Relaxed structures from a DFT study of Cu on Zn's site next to Si on Zn's site in ZnO (P63mc)

They can include metastable forms, forms that only their symmetry keeps from distorting, and reference structures, such as a clean host or a free molecule. Many lattices were held, and may come from another functional. Learned potentials proposed many of the starting structures, and made any amorphous part.

A supercell with the defect (1 Cu, 70 O, 1 Si and 68 Zn atoms, charge +1), relaxed in r2SCAN:
140
Lattice="0 11.2078 -5.2115 8.0885 -8.4059 -5.2115 -8.0885 -8.4059 -5.2115" pbc="T T T"
O 0.02 -3.738 -13.669
O 0.069 -9.276 -13.506
Zn 0.031 -1.872 -13.051
Zn -3.242 -1.845 -13.076
Zn 0.001 -7.404 -13.001
Zn -1.604 -4.653 -13.04
Zn 1.64 -4.659 -13.037
Zn 3.252 -1.867 -13.029
O 1.661 -10.267 -11.088
O 3.244 -7.491 -11.09
O 1.631 -4.665 -11.059
O -1.629 -4.62 -11.051
O -0.025 -1.866 -11.066
O 3.215 -1.861 -11.053
O -1.615 0.946 -11.082
O 1.606 0.936 -11.052
O 0.021 -13.082 -11.044
O -1.607 -10.275 -11.03
O -3.228 -7.462 -11.039
O 0.008 -7.431 -11.024
O -4.825 0.629 -10.965
O 4.835 0.947 -11.046
O -3.406 -1.7 -10.949
Zn 0.027 -9.322 -10.465
Zn 0.025 -14.965 -10.443
Zn -1.601 -12.148 -10.421
Zn 1.637 -12.134 -10.429
Zn -1.618 -6.51 -10.421
Zn 1.643 -6.527 -10.416
Zn -3.253 -3.768 -10.422
Zn 0.023 -3.732 -10.428
Zn 3.253 -3.724 -10.427
Si -4.808 -0.949 -10.435
Zn -1.562 -0.882 -10.422
Zn 1.611 -0.931 -10.422
Zn 4.841 -0.923 -10.415
Zn -6.554 1.813 -10.416
Zn 6.485 1.837 -10.423
Zn -3.199 1.866 -10.422
Zn 0.008 1.889 -10.428
Zn 3.224 1.873 -10.418
O -4.814 -0.936 -8.764
O 1.632 -12.133 -8.456
O 0.02 -9.332 -8.476
O -4.859 -6.55 -8.458
O -6.451 -3.732 -8.457
O -3.243 -3.723 -8.464
O 0.001 -3.72 -8.451
O -1.615 -0.918 -8.462
O -3.23 1.849 -8.465
O -6.439 1.871 -8.458
O 0.003 1.88 -8.451
O -1.621 4.655 -8.491
O -1.614 -12.15 -8.42
O -3.243 -9.353 -8.424
O 3.239 -9.322 -8.434
O -1.621 -6.525 -8.441
O 1.634 -6.53 -8.445
O 4.857 -6.542 -8.437
O 3.249 -3.729 -8.444
O 6.478 -3.729 -8.434
O 1.615 -0.928 -8.446
O 4.849 -0.926 -8.428
O 3.23 1.879 -8.435
O 6.465 1.893 -8.432
O -4.832 4.671 -8.449
O 1.61 4.713 -8.418
O 4.85 4.697 -8.401
Zn -4.861 -10.281 -7.877
Zn -1.588 -10.261 -7.859
Zn -1.62 6.544 -7.9
Zn 1.627 -10.27 -7.817
Zn 4.851 -10.276 -7.805
Zn -3.236 -7.471 -7.84
Zn 0.01 -7.465 -7.836
Zn 3.242 -7.459 -7.78
Zn -4.85 -4.697 -7.823
Zn -1.606 -4.657 -7.822
Zn 1.625 -4.657 -7.831
Zn 4.864 -4.671 -7.808
Zn -6.467 -1.892 -7.837
Zn -3.183 -1.884 -7.828
Zn 0.011 -1.858 -7.806
Zn 3.235 -1.863 -7.809
Zn 6.485 -1.85 -7.808
Zn -1.597 0.948 -7.803
Zn 1.617 0.938 -7.814
Zn 4.853 0.944 -7.814
Zn -4.844 0.967 -7.822
Zn -3.216 3.737 -7.813
Zn 3.217 3.743 -7.828
Zn -0.007 3.752 -7.829
Zn 1.608 6.575 -7.794
O -1.742 6.476 -5.971
O -3.262 -7.515 -5.858
O -0.001 -7.461 -5.854
O -4.849 -4.682 -5.856
O 1.615 -4.661 -5.852
O -3.248 -1.842 -5.889
O -6.439 -7.536 -5.838
O 3.228 -7.455 -5.803
O 6.476 -7.477 -5.825
O -1.629 -4.666 -5.85
O 4.862 -4.672 -5.821
O -0.012 -1.859 -5.838
O 3.228 -1.855 -5.822
O -1.612 0.946 -5.837
O 1.606 0.938 -5.833
O -3.233 3.717 -5.841
O 0.021 3.775 -5.845
O 3.228 3.75 -5.843
O 2.012 6.609 -5.795
O -0.015 9.292 -5.823
Zn -4.855 -6.542 -5.211
Zn -1.637 -6.546 -5.248
Zn 1.603 -6.515 -5.199
Zn 4.866 -6.545 -5.192
Zn -3.245 -3.717 -5.237
Zn -0.001 -3.731 -5.228
Zn 3.233 -3.735 -5.238
Zn -4.845 -0.926 -5.179
Zn -1.622 -0.922 -5.2
Zn 1.602 -0.928 -5.195
Zn 4.859 -0.93 -5.215
Zn -3.236 1.865 -5.197
Zn 0.001 1.898 -5.207
Zn 3.229 1.867 -5.226
Zn -1.619 4.683 -5.206
Zn 1.615 4.701 -5.213
Cu -0.461 7.363 -4.906
O -3.249 -3.715 -3.276
O 0.02 -3.742 -3.251
O 3.236 -3.733 -3.242
O 1.611 -0.956 -3.203
O -1.62 -0.942 -3.237
O 0.002 1.874 -3.227
Zn -0.027 -1.9 -2.553
Zn -1.613 0.92 -2.595
Zn 1.608 0.923 -2.61
Zn 0.002 3.743 -2.6
